Relaxed structures from a DFT study of these cases:
- bis(diethylamino)silane adsorbed on a full inhibitor layer of (dimethylamino)trimethylsilane (bound by SiMe3(NMe2) + H* → SiC3H9* + C2H7N; 0.7 per nm²) on methylated amorphous SiO2 (a model of SiOCH), with 2.8 Si-CH3 and 1.4 OH per nm²
- the reaction O-H* + SiH2(NEt2)2 → O-SiH2(NEt2)* + HNEt2 (SiH2(NEt2)2 = bis(diethylamino)silane) at a full inhibitor layer of (dimethylamino)trimethylsilane (bound by SiMe3(NMe2) + H* → SiC3H9* + C2H7N; 0.7 per nm²) on methylated amorphous SiO2 (a model of SiOCH), with 2.8 Si-CH3 and 1.4 OH per nm²
- the reaction O-[C3H9Si]* + SiH2(NEt2)2 → O-SiH2(NEt2)* + [C3H9Si]NEt2 (SiH2(NEt2)2 = bis(diethylamino)silane) at a full inhibitor layer of (dimethylamino)trimethylsilane (bound by SiMe3(NMe2) + H* → SiC3H9* + C2H7N; 0.7 per nm²) on methylated amorphous SiO2 (a model of SiOCH), with 2.8 Si-CH3 and 1.4 OH per nm²

They can include metastable forms and reference structures, such as a clean host or a free molecule. Learned potentials proposed many of the starting structures, and made any amorphous part.

A slab (C15H50N2O56Si31), relaxed in r2SCAN+rVV10 with the first 34 atoms held:
154
Lattice="12.0481 0 0 -0.1842 12.0409 0 0 0 30" pbc="T T F"
H 6.495 8.504 6
H 1.397 2.37 6.221
H 5.891 4.253 6.189
H 11.44 11.547 6.235
O 0.269 11.591 6.618
O 0.771 2.226 6.933
O 8.161 3.645 7.092
H 10.633 4.226 7.212
Si 6.606 3.958 7.436
Si 6.571 8.685 7.449
Si 0.771 0.764 7.654
O 7.192 10.182 7.744
H 2.94 4.14 7.884
Si 9.444 3.98 8.027
O 5.941 2.668 8.148
O 7.549 7.546 8.092
O 5.076 8.57 8.086
O 2.237 0.405 8.21
O 6.488 5.182 8.481
O 9.145 0.083 8.704
O 11.695 0.874 8.784
O 9.067 5.368 8.81
O 3.884 10.753 8.875
O 9.703 2.679 8.951
Si 7.654 6.183 8.968
Si 7.948 10.878 9.001
Si 3.326 0.06 9.346
Si 10.2 1.178 9.301
Si 4.285 9.267 9.312
O 8.806 9.659 9.647
O 2.968 8.441 9.835
O 6.863 11.426 10.101
O 5.329 9.28 10.562
O 2.308 11.819 10.685
Si 3.016 4.297 9.331
O 3.011 5.891 9.475
O 4.474 1.164 9.663
Si 5.368 2.514 9.671
O 4.386 3.746 9.99
O 1.804 3.593 10.148
O 7.295 6.468 10.511
Si 2.845 7.026 10.583
O 6.533 2.627 10.819
O 10.325 1.084 10.902
Si 9.202 9.478 11.212
O 1.4 6.799 11.288
O 11.725 3.26 11.535
O 10.684 10.013 11.472
O 4.128 7.037 11.589
Si 1.296 3.315 11.664
O 9.015 7.964 11.717
Si 7.096 11.467 11.716
Si 10.469 2.329 11.926
O 9.043 3.154 11.874
Si 7.668 7.091 11.947
Si 4.966 8.404 11.92
Si 7.582 2.407 12.041
Si 2.001 0.297 12.13
O 7.945 0.844 12.053
O 8.176 10.347 12.098
O 1.965 1.931 12.217
O 0.31 11.834 12.316
O 6.406 7.964 12.519
O 1.677 4.578 12.637
Si 1.146 6.123 12.749
Si 11.446 10.595 12.77
O 5.87 11.284 12.754
O 3.982 9.258 12.874
O 7.997 5.951 13.015
O 11.685 6.133 13.348
O 0.307 9.357 13.267
O 2.724 11.619 13.264
O 10.77 1.809 13.41
O 7.087 2.735 13.552
H 9.225 3.896 13.722
O 1.926 7.163 13.742
O 10.416 11.217 13.874
Si 3.349 10.286 13.96
Si 1.139 8.474 14.346
Si 5.962 11.252 14.42
Si 10.35 0.68 14.489
O 9.172 4.279 14.608
Si 8.491 5.766 14.557
H 7.027 9.099 14.682
O 8.795 0.96 14.821
H 8.26 10.352 14.763
Si 7.418 1.842 14.918
Si 11.28 6.493 14.925
O 9.687 6.817 14.941
O 2.267 9.496 14.889
O 6.244 0.724 14.968
H 4.195 3.114 15
H 3.157 4.545 15.018
O 4.519 10.735 14.953
C 7.244 10.101 15.056
H 6.201 5.471 15.338
O 0.034 7.873 15.364
H 2.544 2.993 15.599
C 3.423 3.641 15.568
C 7.069 6.034 15.685
H 6.801 7.093 15.679
O 11.265 0.87 15.785
H 11.364 4.19 15.788
H 0.844 5.055 16.046
C 11.803 5.149 16.062
H 7.183 10.076 16.148
C 7.361 2.754 16.508
H 6.54 3.466 16.544
H 2.622 6.97 16.471
H 4.662 8.206 16.602
H 8.292 3.279 16.712
H 7.282 5.754 16.716
H 10.789 9.923 16.663
H 1.512 11.246 16.713
H 4.779 4.664 16.891
C 3.92 3.99 16.968
H 11.513 5.389 17.088
H 1.899 0.892 17.186
Si 11.565 0.218 17.28
H 7.189 2.015 17.294
H 9.391 10.792 17.305
C 10.468 10.642 17.421
C 1.171 12.013 17.413
H 4.287 3.086 17.469
H 1.461 3.155 17.621
C 4.854 8.269 17.677
H 4.739 10.436 17.721
N 2.93 4.649 17.814
Si 2.838 6.362 17.813
H 5.944 8.269 17.797
H 3.201 9.62 17.993
C 4.271 9.576 18.205
N 4.309 7.077 18.318
H 9.84 1.546 18.44
H 11.372 2.421 18.398
C 1.922 3.779 18.398
H 10.632 10.185 18.4
H 1.46 11.695 18.418
C 10.924 1.435 18.536
H 1.664 6.64 18.692
H 1.119 4.407 18.793
H 6.069 5.055 19.004
H 6.946 6.591 18.996
H 3.249 2.228 19.167
H 4.41 9.67 19.284
C 2.456 2.892 19.517
C 6.199 6.002 19.531
H 11.135 1.109 19.558
C 4.872 6.745 19.621
H 1.657 2.262 19.916
H 4.153 6.12 20.162
H 4.996 7.656 20.222
H 2.856 3.501 20.329
H 6.595 5.79 20.528

A slab (C15H50N2O56Si31), relaxed in r2SCAN+rVV10 with the first 34 atoms held:
154
Lattice="12.0481 0 0 -0.1842 12.0409 0 0 0 30" pbc="T T F"
H 6.495 8.504 6
H 1.397 2.37 6.221
H 5.891 4.253 6.189
H 11.44 11.547 6.235
O 0.269 11.591 6.618
O 0.771 2.226 6.933
O 8.161 3.645 7.092
H 10.633 4.226 7.212
Si 6.606 3.958 7.436
Si 6.571 8.685 7.449
Si 0.771 0.764 7.654
O 7.192 10.182 7.744
H 2.94 4.14 7.884
Si 9.444 3.98 8.027
O 5.941 2.668 8.148
O 7.549 7.546 8.092
O 5.076 8.57 8.086
O 2.237 0.405 8.21
O 6.488 5.182 8.481
O 9.145 0.083 8.704
O 11.695 0.874 8.784
O 9.067 5.368 8.81
O 3.884 10.753 8.875
O 9.703 2.679 8.951
Si 7.654 6.183 8.968
Si 7.948 10.878 9.001
Si 3.326 0.06 9.346
Si 10.2 1.178 9.301
Si 4.285 9.267 9.312
O 8.806 9.659 9.647
O 2.968 8.441 9.835
O 6.863 11.426 10.101
O 5.329 9.28 10.562
O 2.308 11.819 10.685
Si 3.013 4.297 9.332
O 3.001 5.891 9.481
O 4.473 1.164 9.663
Si 5.367 2.516 9.672
O 4.384 3.747 9.989
O 1.801 3.588 10.146
O 7.296 6.468 10.512
Si 2.843 7.027 10.587
O 6.532 2.631 10.82
O 10.324 1.083 10.902
Si 9.202 9.476 11.211
O 1.402 6.807 11.301
O 11.724 3.257 11.537
O 10.688 10.006 11.468
O 4.129 7.037 11.59
Si 1.294 3.314 11.662
O 9.013 7.964 11.718
Si 7.097 11.468 11.715
Si 10.469 2.325 11.928
O 9.044 3.153 11.875
Si 7.667 7.09 11.948
Si 4.967 8.404 11.92
O 7.942 0.847 12.05
Si 7.582 2.41 12.041
Si 2 0.298 12.129
O 8.18 10.351 12.096
O 1.965 1.931 12.216
O 0.308 11.834 12.309
O 6.406 7.967 12.519
O 1.676 4.578 12.632
Si 1.148 6.122 12.757
Si 11.452 10.59 12.763
O 5.871 11.283 12.752
O 3.981 9.258 12.873
O 7.991 5.951 13.018
O 0.322 9.356 13.253
O 2.721 11.619 13.265
O 10.771 1.801 13.411
O 11.687 6.129 13.358
O 7.09 2.738 13.554
H 9.227 3.898 13.718
O 1.928 7.154 13.76
O 10.421 11.206 13.869
Si 3.348 10.288 13.957
Si 1.14 8.475 14.345
Si 5.963 11.255 14.418
Si 10.349 0.668 14.485
O 9.182 4.283 14.604
Si 8.492 5.765 14.559
H 7.014 9.099 14.714
H 8.258 10.343 14.731
O 8.79 0.944 14.806
H 4.116 3.31 14.761
Si 7.422 1.838 14.915
Si 11.276 6.501 14.931
O 9.683 6.823 14.94
O 2.27 9.494 14.889
O 4.519 10.738 14.949
O 6.24 0.729 14.965
H 3.139 4.767 14.978
C 7.248 10.109 15.055
H 2.475 3.179 15.387
C 3.379 3.792 15.409
H 6.211 5.446 15.359
O 0.023 7.889 15.357
C 7.073 6.026 15.692
H 6.786 7.079 15.67
O 11.254 0.854 15.788
H 11.356 4.21 15.828
H 0.838 5.077 16.075
C 11.798 5.171 16.087
H 7.215 10.115 16.148
H 4.198 8.174 16.41
C 7.394 2.742 16.511
H 6.585 3.467 16.565
H 10.719 9.909 16.629
H 8.336 3.249 16.705
H 7.293 5.766 16.728
H 1.473 11.133 16.677
C 3.921 3.954 16.825
H 4.805 4.598 16.8
H 2.286 7.001 16.873
H 1.917 0.785 17.1
H 11.507 5.429 17.109
H 4.256 2.983 17.208
H 5.728 8.386 17.248
Si 11.569 0.177 17.27
H 7.222 1.999 17.295
H 9.365 10.792 17.346
C 4.651 8.252 17.401
C 10.443 10.618 17.413
C 1.17 11.927 17.364
H 1.528 3.055 17.509
H 4.263 10.378 17.535
N 2.983 4.547 17.768
Si 2.904 6.243 18
N 4.454 6.985 18.11
C 4.078 9.472 18.114
H 2.996 9.367 18.229
C 1.989 3.637 18.318
H 11.444 2.372 18.415
H 10.639 10.136 18.375
H 1.477 11.627 18.368
C 10.974 1.395 18.548
H 9.893 1.533 18.467
H 1.18 4.23 18.754
H 6.387 7.031 18.862
H 3.363 2.087 18.997
H 5.57 4.663 19.113
H 4.515 9.602 19.106
H 2.021 6.393 19.196
C 5.374 6.82 19.231
C 2.542 2.695 19.382
H 11.19 1.053 19.563
H 1.763 2.012 19.728
C 5.351 5.435 19.852
H 5.177 7.563 20.019
H 2.911 3.26 20.239
H 4.38 5.208 20.294
H 6.099 5.379 20.645

A slab (C7H28O56Si30), relaxed in r2SCAN+rVV10 with the first 34 atoms held:
121
Lattice="12.0481 0 0 -0.1842 12.0409 0 0 0 27.5" pbc="T T F"
H 6.495 8.504 6
H 1.397 2.37 6.221
H 5.891 4.253 6.189
H 11.44 11.547 6.235
O 0.269 11.591 6.618
O 0.771 2.226 6.933
O 8.161 3.645 7.092
H 10.633 4.226 7.212
Si 6.606 3.958 7.436
Si 6.571 8.685 7.449
Si 0.771 0.764 7.654
O 7.192 10.182 7.743
H 2.94 4.14 7.884
Si 9.444 3.98 8.027
O 5.941 2.668 8.148
O 7.549 7.546 8.092
O 5.076 8.57 8.086
O 2.237 0.405 8.21
O 6.488 5.182 8.481
O 9.145 0.083 8.704
O 11.695 0.874 8.784
O 9.067 5.368 8.81
O 3.884 10.753 8.875
O 9.703 2.679 8.951
Si 7.654 6.183 8.968
Si 7.948 10.878 9
Si 3.326 0.06 9.347
Si 10.2 1.178 9.301
Si 4.285 9.267 9.312
O 8.806 9.659 9.647
O 2.968 8.441 9.835
O 6.863 11.426 10.101
O 5.329 9.28 10.562
O 2.308 11.819 10.685
Si 3.018 4.298 9.33
O 3.013 5.893 9.469
O 4.472 1.164 9.662
Si 5.367 2.513 9.67
O 4.386 3.746 9.99
O 1.805 3.599 10.15
O 7.306 6.46 10.517
Si 2.848 7.024 10.58
O 6.534 2.621 10.814
O 10.326 1.089 10.903
Si 9.202 9.48 11.212
O 1.405 6.793 11.289
O 11.725 3.268 11.533
O 10.681 10.026 11.475
O 4.132 7.033 11.585
Si 1.297 3.317 11.664
O 9.02 7.966 11.718
Si 7.094 11.466 11.715
Si 10.466 2.34 11.921
O 9.037 3.159 11.864
Si 4.968 8.401 11.918
Si 7.58 2.409 12.038
Si 7.675 7.091 11.952
Si 2.004 0.295 12.132
O 7.94 0.844 12.064
O 8.174 10.347 12.096
O 1.961 1.929 12.212
O 0.316 11.828 12.335
O 6.408 7.963 12.516
O 1.686 4.575 12.643
O 5.864 11.27 12.744
Si 1.157 6.122 12.752
Si 11.428 10.606 12.783
O 3.977 9.251 12.868
O 8.006 5.968 13.041
O 0.259 9.353 13.3
O 2.737 11.62 13.26
O 10.762 1.829 13.409
O 11.699 6.127 13.362
O 7.082 2.751 13.544
O 1.931 7.174 13.738
H 9.207 3.889 13.757
O 10.39 11.244 13.87
Si 3.355 10.284 13.955
Si 1.133 8.478 14.348
Si 5.966 11.243 14.41
Si 10.34 0.708 14.495
O 9.16 4.282 14.639
Si 8.502 5.779 14.582
H 7.093 9.114 14.63
H 8.279 10.404 14.772
O 6.242 0.719 14.941
O 8.794 1.014 14.854
Si 7.392 1.859 14.915
Si 11.306 6.476 14.944
O 2.262 9.502 14.878
O 4.529 10.717 14.95
O 9.716 6.808 14.967
C 7.267 10.11 15.039
H 6.223 5.505 15.434
O 0.069 7.848 15.393
C 7.103 6.074 15.735
H 6.841 7.134 15.716
O 11.275 0.883 15.777
H 11.411 4.162 15.77
H 0.88 5.038 16.053
C 11.838 5.119 16.066
H 7.188 10.052 16.128
C 7.239 2.774 16.497
H 6.348 3.402 16.511
H 8.11 3.385 16.718
H 10.756 9.97 16.704
H 1.526 11.275 16.699
H 7.354 5.813 16.764
H 11.537 5.334 17.094
H 1.913 0.916 17.194
Si 11.583 0.259 17.281
H 7.121 2.026 17.285
H 9.383 10.869 17.357
C 1.184 12.034 17.407
C 10.458 10.702 17.46
H 9.924 1.706 18.404
H 11.515 2.472 18.376
H 10.629 10.25 18.44
H 1.467 11.702 18.408
C 10.995 1.521 18.517
H 11.171 1.192 19.544

A slab (C15H50N2O56Si31), relaxed in r2SCAN+rVV10 with the first 34 atoms held:
154
Lattice="12.0481 0 0 -0.1842 12.0409 0 0 0 30" pbc="T T F"
H 6.495 8.504 6
H 1.397 2.37 6.221
H 5.891 4.253 6.189
H 11.44 11.547 6.235
O 0.269 11.591 6.618
O 0.771 2.226 6.933
O 8.161 3.645 7.092
H 10.633 4.226 7.212
Si 6.606 3.958 7.436
Si 6.571 8.685 7.449
Si 0.771 0.764 7.654
O 7.192 10.182 7.744
H 2.94 4.14 7.884
Si 9.444 3.98 8.027
O 5.941 2.668 8.148
O 7.549 7.546 8.092
O 5.076 8.57 8.086
O 2.237 0.405 8.21
O 6.488 5.182 8.481
O 9.145 0.083 8.704
O 11.695 0.874 8.784
O 9.067 5.368 8.81
O 3.884 10.753 8.875
O 9.703 2.679 8.951
Si 7.654 6.183 8.968
Si 7.948 10.878 9.001
Si 3.326 0.06 9.346
Si 10.2 1.178 9.301
Si 4.285 9.267 9.312
O 8.806 9.659 9.647
O 2.968 8.441 9.835
O 6.863 11.426 10.101
O 5.329 9.28 10.562
O 2.308 11.819 10.685
Si 3.029 4.281 9.318
O 3.053 5.878 9.434
O 4.473 1.161 9.663
Si 5.368 2.512 9.663
O 4.389 3.741 9.997
O 1.818 3.544 10.108
Si 2.857 7.009 10.535
O 7.333 6.369 10.554
O 6.545 2.642 10.775
O 10.345 1.092 10.904
O 1.384 6.749 11.17
Si 9.179 9.478 11.214
O 11.759 3.259 11.526
O 10.653 10.007 11.54
Si 1.326 3.275 11.629
O 4.119 7.037 11.566
O 9.008 7.947 11.641
O 9.062 3.196 11.717
Si 7.087 11.497 11.728
Si 10.462 2.375 11.898
Si 4.984 8.387 11.917
O 7.925 0.886 12.041
Si 7.624 2.47 11.969
Si 7.703 7.043 11.976
Si 1.968 0.256 12.125
O 8.149 10.351 12.1
O 1.963 1.891 12.219
O 0.275 11.81 12.334
O 6.417 7.922 12.497
O 1.773 4.552 12.558
Si 1.167 6.071 12.625
Si 11.375 10.621 12.844
O 5.88 11.313 12.8
O 4.041 9.225 12.924
H 4.302 5.345 13.204
O 11.721 5.978 13.242
O 8.109 6.087 13.215
O 2.654 11.515 13.238
O 10.702 1.889 13.41
O 7.152 2.898 13.457
O 0.16 9.369 13.451
O 1.901 7.167 13.591
O 10.356 11.314 13.913
H 10.076 8.387 13.997
Si 3.316 10.226 13.975
H 5.718 4.776 14.076
H 8.448 9.033 14.071
C 4.665 5.04 14.183
Si 1.084 8.378 14.344
Si 10.236 0.78 14.491
H 4.112 4.145 14.484
Si 5.842 11.442 14.464
C 9.151 8.379 14.571
Si 8.61 6.632 14.7
O 6.066 0.978 14.844
O 8.666 1.04 14.757
Si 7.336 1.994 14.82
Si 11.533 6.05 14.892
H 5.058 7.041 14.889
O 2.255 9.371 14.881
O 4.413 10.846 14.961
O 9.961 5.827 15.178
C 4.509 6.147 15.207
H 8.103 10.684 15.222
H 2.002 0.618 15.277
H 3.465 6.439 15.312
O 0.088 7.547 15.336
H 0.03 3.748 15.492
H 1.491 4.749 15.479
H 6.844 9.457 15.483
C 7.062 10.524 15.471
H 9.361 8.771 15.567
C 0.433 4.73 15.751
O 7.439 6.306 15.757
O 11.038 1.017 15.852
H 11.746 10.236 16.141
H 1.896 2.113 16.203
H 7.801 3.997 16.196
C 1.815 1.025 16.272
C 7.383 3.003 16.351
H 5.525 4.847 16.365
N 5.027 5.717 16.523
H 6.898 10.894 16.489
H 6.383 3.103 16.777
H 0.361 4.856 16.834
Si 0.148 0.523 16.926
H 2.621 0.669 16.919
H 7.996 2.489 17.094
H 3.246 4.736 17.117
C 11.862 10.717 17.115
H 2.817 7.25 17.193
H 5.971 7.959 17.233
Si 6.895 6.797 17.259
C 3.983 5.442 17.524
H 10.998 7.753 17.531
H 0.685 10.275 17.603
H 10.979 10.456 17.704
H 9.374 5.837 17.826
C 3.285 6.699 18.011
N 8.296 7.602 17.961
H 6.772 5.631 18.188
H 7.33 9.408 18.188
H 11.864 2.478 18.402
H 4.474 4.943 18.364
C 11.835 1.393 18.53
C 9.339 6.72 18.474
H 3.983 7.371 18.509
C 10.723 7.353 18.508
H 9.048 9.487 18.512
H 2.499 6.433 18.72
C 8.152 8.866 18.661
H 11.47 6.611 18.801
H 10.846 1.127 18.909
H 10.778 8.169 19.231
H 0.52 1.128 19.297
H 9.092 6.342 19.481
C 7.869 8.753 20.159
H 6.965 8.165 20.337
H 7.725 9.744 20.596
H 8.69 8.273 20.694

A slab (C11H39NO56Si31), relaxed in r2SCAN+rVV10 with the first 34 atoms held:
138
Lattice="12.0481 0 0 -0.1842 12.0409 0 0 0 30" pbc="T T F"
H 6.495 8.504 6
H 1.397 2.37 6.221
H 5.891 4.253 6.189
H 11.44 11.547 6.235
O 0.269 11.591 6.618
O 0.771 2.226 6.933
O 8.161 3.645 7.092
H 10.633 4.226 7.212
Si 6.606 3.958 7.436
Si 6.571 8.685 7.449
Si 0.771 0.764 7.654
O 7.192 10.182 7.744
H 2.94 4.14 7.884
Si 9.444 3.98 8.027
O 5.941 2.668 8.148
O 7.549 7.546 8.092
O 5.076 8.57 8.086
O 2.237 0.405 8.21
O 6.488 5.182 8.481
O 9.145 0.083 8.704
O 11.695 0.874 8.784
O 9.067 5.368 8.81
O 3.884 10.753 8.875
O 9.703 2.679 8.951
Si 7.654 6.183 8.968
Si 7.948 10.878 9.001
Si 3.326 0.06 9.346
Si 10.2 1.178 9.301
Si 4.285 9.267 9.312
O 8.806 9.659 9.647
O 2.968 8.441 9.835
O 6.863 11.426 10.101
O 5.329 9.28 10.562
O 2.308 11.819 10.685
Si 3.019 4.286 9.322
O 3.033 5.882 9.455
O 4.473 1.162 9.664
Si 5.364 2.516 9.661
O 4.381 3.742 9.992
O 1.81 3.551 10.116
O 7.323 6.383 10.542
Si 2.863 7.015 10.558
O 6.544 2.657 10.768
O 10.349 1.097 10.904
O 1.403 6.769 11.229
Si 9.196 9.487 11.208
O 11.758 3.267 11.547
O 10.675 10.002 11.53
Si 1.326 3.281 11.641
O 4.132 7.037 11.582
O 9.023 7.955 11.633
O 9.062 3.201 11.727
Si 7.097 11.501 11.731
Si 10.46 2.377 11.904
Si 7.711 7.059 11.95
Si 4.99 8.391 11.922
O 7.922 0.898 12.025
Si 7.618 2.481 11.966
Si 1.971 0.26 12.125
O 8.176 10.367 12.097
O 1.959 1.892 12.219
O 0.284 11.8 12.347
O 6.438 7.942 12.488
O 1.786 4.547 12.58
Si 1.191 6.067 12.675
Si 11.387 10.605 12.846
O 5.916 11.306 12.833
O 4.043 9.238 12.921
O 8.132 6.07 13.154
O 2.664 11.53 13.239
O 11.737 5.972 13.285
O 10.698 1.875 13.413
O 7.132 2.903 13.452
O 0.158 9.345 13.458
O 1.918 7.146 13.667
O 10.357 11.292 13.909
H 10.028 8.421 14.029
Si 3.316 10.236 13.971
H 8.38 9.027 14.086
Si 1.085 8.373 14.376
Si 10.22 0.757 14.479
Si 5.85 11.452 14.495
Si 8.59 6.607 14.644
C 9.088 8.371 14.578
O 8.645 1.009 14.724
Si 7.34 2.002 14.813
H 5.121 7.297 14.833
O 6.066 0.989 14.872
Si 11.518 6.06 14.928
O 2.25 9.391 14.886
O 4.411 10.853 14.963
O 9.932 5.842 15.187
H 8.081 10.677 15.343
O 0.065 7.564 15.368
H 1.878 0.242 15.475
H 0.008 3.76 15.546
H 1.46 4.777 15.604
H 9.279 8.748 15.584
H 6.802 9.463 15.577
C 7.03 10.53 15.558
O 7.382 6.285 15.668
C 0.39 4.746 15.825
O 11.004 0.991 15.853
Si 5.775 6.522 15.915
H 5.189 5.158 15.97
H 8.308 3.733 16.245
C 7.476 3.03 16.319
H 11.468 10.073 16.255
H 1.943 1.711 16.441
C 1.707 0.644 16.476
H 6.567 3.6 16.503
H 4.385 8.956 16.553
H 6.83 10.913 16.565
H 0.266 4.867 16.904
Si 11.999 0.367 17.017
H 2.425 0.163 17.145
H 2.821 7.091 17.08
H 7.657 2.375 17.174
C 11.423 10.597 17.212
N 5.567 7.427 17.34
C 4.493 8.402 17.488
H 10.415 10.455 17.611
C 3.15 7.782 17.861
H 0.074 10.102 17.891
H 2.382 8.552 17.97
H 8.12 8.1 18.105
H 4.788 9.139 18.243
H 6.732 6.075 18.426
H 11.816 2.363 18.46
C 11.628 1.295 18.586
C 6.283 7.065 18.557
H 3.212 7.224 18.799
H 10.582 1.171 18.877
C 7.379 8.066 18.906
H 6.967 9.07 19.026
H 0.201 0.941 19.412
H 5.576 6.971 19.392
H 7.882 7.793 19.836

A slab (C7H28O56Si30), relaxed in r2SCAN+rVV10 with the first 34 atoms held:
121
Lattice="12.0481 0 0 -0.1842 12.0409 0 0 0 27.5" pbc="T T F"
H 6.495 8.504 6
H 1.397 2.37 6.221
H 5.891 4.253 6.189
H 11.44 11.547 6.235
O 0.269 11.591 6.618
O 0.771 2.226 6.933
O 8.161 3.645 7.092
H 10.633 4.226 7.212
Si 6.606 3.958 7.436
Si 6.571 8.685 7.449
Si 0.771 0.764 7.654
O 7.192 10.182 7.743
H 2.94 4.14 7.884
Si 9.444 3.98 8.027
O 5.941 2.668 8.148
O 7.549 7.546 8.092
O 5.076 8.57 8.086
O 2.237 0.405 8.21
O 6.488 5.182 8.481
O 9.145 0.083 8.704
O 11.695 0.874 8.784
O 9.067 5.368 8.81
O 3.884 10.753 8.875
O 9.703 2.679 8.951
Si 7.654 6.183 8.968
Si 7.948 10.878 9
Si 3.326 0.06 9.347
Si 10.2 1.178 9.301
Si 4.285 9.267 9.312
O 8.806 9.659 9.647
O 2.968 8.441 9.835
O 6.863 11.426 10.101
O 5.329 9.28 10.562
O 2.308 11.819 10.685
Si 3.016 4.3 9.331
O 3.015 5.895 9.468
O 4.473 1.164 9.664
Si 5.368 2.515 9.671
O 4.384 3.744 9.991
O 1.802 3.607 10.156
O 7.303 6.467 10.514
Si 2.85 7.024 10.581
O 6.539 2.631 10.811
O 10.325 1.085 10.904
Si 9.203 9.482 11.212
O 1.409 6.789 11.293
O 11.728 3.255 11.548
O 10.682 10.03 11.469
O 4.135 7.033 11.584
Si 1.299 3.318 11.67
O 9.02 7.968 11.72
Si 7.093 11.466 11.715
Si 10.472 2.323 11.938
O 9.046 3.15 11.883
Si 7.674 7.093 11.949
Si 4.97 8.401 11.917
Si 7.58 2.412 12.04
Si 2.006 0.299 12.13
O 7.933 0.847 12.058
O 8.177 10.351 12.097
O 1.974 1.932 12.213
O 0.314 11.842 12.332
O 6.409 7.967 12.517
O 1.677 4.574 12.655
O 5.865 11.269 12.747
Si 1.153 6.123 12.757
Si 11.436 10.608 12.773
O 3.978 9.25 12.866
O 7.996 5.958 13.026
O 0.291 9.361 13.262
O 2.736 11.62 13.259
O 10.776 1.806 13.426
O 11.691 6.137 13.357
O 7.073 2.756 13.542
H 9.217 3.892 13.738
O 1.926 7.17 13.748
O 10.403 11.229 13.873
Si 3.357 10.283 13.952
Si 1.133 8.487 14.336
Si 5.964 11.248 14.413
Si 10.326 0.683 14.507
O 9.183 4.29 14.619
Si 8.496 5.774 14.567
H 7.071 9.117 14.671
O 8.772 0.993 14.813
H 8.275 10.394 14.757
O 6.222 0.728 14.939
Si 7.385 1.855 14.907
Si 11.284 6.512 14.929
O 9.692 6.828 14.945
O 2.265 9.502 14.875
O 4.526 10.719 14.95
C 7.265 10.121 15.051
H 2.288 1.233 15.242
H 1.339 2.72 15.239
H 6.241 5.411 15.435
O 0.044 7.885 15.369
C 7.089 6.038 15.715
H 6.768 7.08 15.656
O 11.166 0.819 15.849
H 11.371 4.223 15.806
C 1.747 1.935 15.881
H 0.851 5.088 16.077
C 11.81 5.181 16.082
H 7.207 10.094 16.142
H 2.481 2.398 16.545
C 7.269 2.757 16.5
H 6.341 3.323 16.574
H 8.111 3.42 16.676
H 1.185 10.84 16.675
H 7.351 5.83 16.753
Si 0.407 1.076 16.85
H 11.508 5.424 17.103
H 7.254 1.996 17.284
C 0.809 11.471 17.481
H 11.36 3.03 17.919
H 0.002 10.933 17.985
H 1.623 11.601 18.199
C 11.836 2.113 18.268
H 11.103 1.556 18.856
H 0.606 2.394 18.936
